Relaxed structures: Fm-3m Ag(111) on Pbca ZnAs(100)

15 cells of Ag(111) on 2 of ZnAs(100), with [13-4] along [011]; the film is strained by +0.4% and +0.0% in the plane and +0.1% along its normal. The learned potential PET-MAD placed the film on the substrate, for up to three pairs of terminations. DFT then relaxed up to 6 Å on each side of the interface, with the rest of the substrate held and the rest of the film rigid, and the same atoms of each slab alone.

The interface (Ag75As64Zn64), relaxed in r2SCAN+rVV10:
203
Lattice="7.2148 7.5307 0 -7.2148 7.5307 0 0 0 46.08" pbc="T T F"
As -0.565 0.799 6.608
As -3.038 4.56 6.604
As 4.177 4.56 6.604
As -0.565 8.33 6.608
Zn 0.923 2.309 7.708
Zn -4.521 6.079 7.699
Zn 2.693 6.079 7.699
Zn 0.923 9.84 7.708
Zn -1.099 4.926 8.008
Zn -2.499 8.694 8.019
Zn 4.716 8.694 8.019
Zn -1.099 12.456 8.008
As 0.463 6.848 8.281
As -4.061 10.615 8.28
As 3.153 10.615 8.28
As 0.463 14.379 8.281
As -0.515 3.058 9.664
As -3.086 6.817 9.663
As 4.129 6.817 9.663
As -0.515 10.589 9.664
Zn 0.83 0.99 10.29
Zn -4.432 4.752 10.287
Zn 2.783 4.752 10.287
Zn 0.83 8.521 10.29
Zn -0.83 6.522 10.618
Zn -2.771 10.288 10.62
Zn 4.444 10.288 10.62
Zn -0.83 14.053 10.618
As 0.539 4.55 11.254
As -4.14 8.314 11.255
As 3.075 8.314 11.255
As 0.539 12.081 11.254
As -0.534 0.765 12.493
As -3.074 4.53 12.493
As 4.141 4.53 12.493
As -0.534 8.295 12.493
Zn 0.836 2.761 13.05
Zn -4.444 6.526 13.05
Zn 2.771 6.526 13.05
Zn 0.836 10.291 13.05
Zn -0.836 4.77 13.491
Zn -2.771 8.535 13.491
Zn 4.444 8.535 13.491
Zn -0.836 12.301 13.491
As 0.534 6.766 14.048
As -4.141 10.531 14.048
As 3.073 10.531 14.048
As 0.534 14.297 14.048
As -0.534 3.001 15.324
As -3.074 6.766 15.324
As 4.141 6.766 15.324
As -0.534 10.531 15.324
Zn 0.836 1.005 15.881
Zn -4.444 4.77 15.881
Zn 2.771 4.77 15.881
Zn 0.836 8.535 15.881
Zn -0.836 6.526 16.321
Zn -2.771 10.291 16.321
Zn 4.444 10.291 16.321
Zn -0.836 14.057 16.321
As 0.534 4.53 16.878
As -4.141 8.295 16.878
As 3.073 8.295 16.878
As 0.534 12.061 16.878
As -0.534 0.765 18.154
As -3.074 4.53 18.154
As 4.141 4.53 18.154
As -0.534 8.295 18.154
Zn 0.836 2.761 18.711
Zn -4.444 6.526 18.711
Zn 2.771 6.526 18.711
Zn 0.836 10.291 18.711
Zn -0.836 4.77 19.152
Zn -2.771 8.535 19.152
Zn 4.444 8.535 19.152
Zn -0.836 12.301 19.152
As 0.534 6.766 19.709
As -4.141 10.531 19.709
As 3.073 10.531 19.709
As 0.534 14.297 19.709
As -0.534 3.001 20.985
As -3.074 6.766 20.985
As 4.141 6.766 20.985
As -0.534 10.531 20.985
Zn 0.836 1.005 21.542
Zn -4.444 4.77 21.542
Zn 2.771 4.77 21.542
Zn 0.836 8.535 21.542
Zn -0.836 6.526 21.982
Zn -2.771 10.291 21.982
Zn 4.444 10.291 21.982
Zn -0.836 14.057 21.982
As 0.534 4.53 22.539
As -4.141 8.295 22.539
As 3.073 8.295 22.539
As 0.534 12.061 22.539
As -0.497 0.747 23.832
As 4.125 4.55 23.811
As -3.08 4.561 23.771
As -0.529 8.281 23.807
Zn 0.857 2.77 24.395
Zn 2.748 6.53 24.414
Zn -4.463 6.555 24.395
Zn 0.792 10.295 24.378
Zn -0.838 4.795 24.741
Zn 4.466 8.513 24.744
Zn -2.771 8.601 24.753
Zn -0.859 12.329 24.782
As 3.078 10.514 25.269
As 0.502 6.753 25.388
As -4.125 10.57 25.409
As 0.51 14.27 25.431
As -0.506 2.942 26.581
As -3.065 6.842 26.623
As -0.582 10.485 26.613
As 4.134 6.793 26.671
Zn -4.359 4.826 26.994
Zn 2.775 4.824 27.336
Zn 0.693 8.49 27.328
Zn 0.563 0.88 27.458
Zn -2.739 2.869 27.46
Zn -0.948 6.688 27.808
Zn -2.771 10.518 27.779
Zn -0.893 13.91 27.795
As 0.432 4.625 28.024
As -4.257 8.459 27.983
As 3.031 8.51 28.003
As 0.727 11.976 28.002
Ag 4.428 5.144 29.801
Ag 0.117 2.683 30.032
Ag -4.205 5.169 30.033
Ag 0.116 7.721 30.01
Ag 5.888 7.765 30.024
Ag -1.369 5.16 30.087
Ag -5.681 7.686 30.091
Ag -2.746 7.665 30.069
Ag -1.328 10.207 30.1
Ag 4.41 10.229 30.102
Ag -4.176 10.254 30.138
Ag 1.49 10.274 30.1
Ag 1.622 5.164 30.274
Ag 3.011 7.62 30.319
Ag 0.003 12.798 30.29
Ag 0.104 1.028 32.408
Ag -1.337 3.529 32.446
Ag -2.784 6.042 32.428
Ag -4.222 8.555 32.437
Ag -1.347 8.555 32.425
Ag -2.776 11.085 32.437
Ag 2.971 11.07 32.45
Ag 1.537 3.486 32.49
Ag 2.995 6.024 32.512
Ag -5.655 6.054 32.466
Ag 0.092 6.075 32.45
Ag 5.81 6.083 32.455
Ag 1.51 8.582 32.452
Ag 4.446 8.596 32.481
Ag 0.084 11.063 32.492
Ag -1.348 1.89 34.792
Ag 1.538 1.89 34.792
Ag -2.791 4.4 34.792
Ag 0.095 4.4 34.792
Ag 2.981 4.4 34.792
Ag -4.234 6.91 34.792
Ag -1.348 6.91 34.792
Ag 1.538 6.91 34.792
Ag 4.424 6.91 34.792
Ag -2.791 9.42 34.792
Ag 0.095 9.42 34.792
Ag 2.981 9.42 34.792
Ag -1.348 11.931 34.792
Ag 1.538 11.931 34.792
Ag 0.095 14.441 34.792
Ag 0.095 2.725 37.141
Ag -4.234 5.235 37.141
Ag -1.348 5.235 37.141
Ag 1.538 5.235 37.141
Ag 4.424 5.235 37.141
Ag -5.676 7.745 37.141
Ag -2.791 7.745 37.141
Ag 0.095 7.745 37.141
Ag 2.981 7.745 37.141
Ag 5.867 7.745 37.141
Ag -4.234 10.255 37.141
Ag -1.348 10.255 37.141
Ag 1.538 10.255 37.141
Ag 4.424 10.255 37.141
Ag 0.095 12.765 37.141
Ag 0.094 1.056 39.499
Ag -1.348 3.566 39.499
Ag 1.537 3.566 39.499
Ag -5.677 6.076 39.499
Ag -2.792 6.076 39.499
Ag 0.094 6.076 39.499
Ag 2.98 6.076 39.499
Ag -4.234 8.586 39.499
Ag -1.349 8.586 39.499
Ag 1.537 8.586 39.499
Ag 4.423 8.586 39.499
Ag -2.791 11.097 39.499
Ag 0.094 11.097 39.499
Ag 2.98 11.097 39.499
Ag -1.348 13.607 39.499

The strained slab of Fm-3m Ag(111) alone (Ag75), relaxed in r2SCAN+rVV10:
75
Lattice="7.2148 7.5307 0 -7.2148 7.5307 0 0 0 23.04" pbc="T T F"
Ag 0.093 2.672 6.868
Ag -4.235 5.183 6.868
Ag -1.349 5.182 6.868
Ag 1.537 5.182 6.869
Ag 4.423 5.183 6.867
Ag -5.678 7.693 6.868
Ag -2.792 7.693 6.868
Ag 0.094 7.693 6.868
Ag 2.98 7.692 6.87
Ag 5.865 7.693 6.867
Ag -4.235 10.203 6.868
Ag -1.349 10.203 6.868
Ag 1.536 10.203 6.869
Ag 4.422 10.203 6.868
Ag 0.094 12.714 6.869
Ag 0.093 1.008 9.201
Ag -1.35 3.52 9.202
Ag 1.535 3.518 9.202
Ag -5.679 6.029 9.202
Ag -2.793 6.03 9.202
Ag 0.093 6.03 9.202
Ag 2.979 6.029 9.202
Ag -4.235 8.54 9.202
Ag -1.35 8.54 9.202
Ag 1.536 8.54 9.202
Ag 4.422 8.541 9.202
Ag -2.793 11.051 9.201
Ag 0.092 11.05 9.202
Ag 2.979 11.05 9.202
Ag -1.351 13.561 9.201
Ag -1.351 1.866 11.52
Ag 1.534 1.866 11.52
Ag -2.794 4.377 11.52
Ag 0.092 4.377 11.52
Ag 2.978 4.377 11.52
Ag -4.237 6.887 11.52
Ag -1.351 6.887 11.52
Ag 1.534 6.887 11.52
Ag 4.42 6.887 11.52
Ag -2.794 9.397 11.52
Ag 0.092 9.397 11.52
Ag 2.977 9.397 11.52
Ag -1.351 11.907 11.52
Ag 1.534 11.907 11.52
Ag 0.092 14.418 11.52
Ag 0.092 2.701 13.868
Ag -4.237 5.212 13.868
Ag -1.351 5.212 13.868
Ag 1.535 5.212 13.868
Ag 4.421 5.212 13.868
Ag -5.68 7.722 13.868
Ag -2.794 7.722 13.868
Ag 0.092 7.722 13.868
Ag 2.978 7.722 13.868
Ag 5.864 7.722 13.868
Ag -4.237 10.232 13.868
Ag -1.351 10.232 13.868
Ag 1.535 10.232 13.868
Ag 4.421 10.232 13.868
Ag 0.092 12.742 13.868
Ag 0.091 1.032 16.226
Ag -1.352 3.543 16.226
Ag 1.534 3.543 16.226
Ag -5.681 6.053 16.226
Ag -2.795 6.053 16.226
Ag 0.091 6.053 16.226
Ag 2.977 6.053 16.226
Ag -4.238 8.563 16.226
Ag -1.352 8.563 16.226
Ag 1.534 8.563 16.226
Ag 4.42 8.563 16.226
Ag -2.795 11.073 16.226
Ag 0.091 11.073 16.226
Ag 2.977 11.073 16.226
Ag -1.352 13.584 16.226
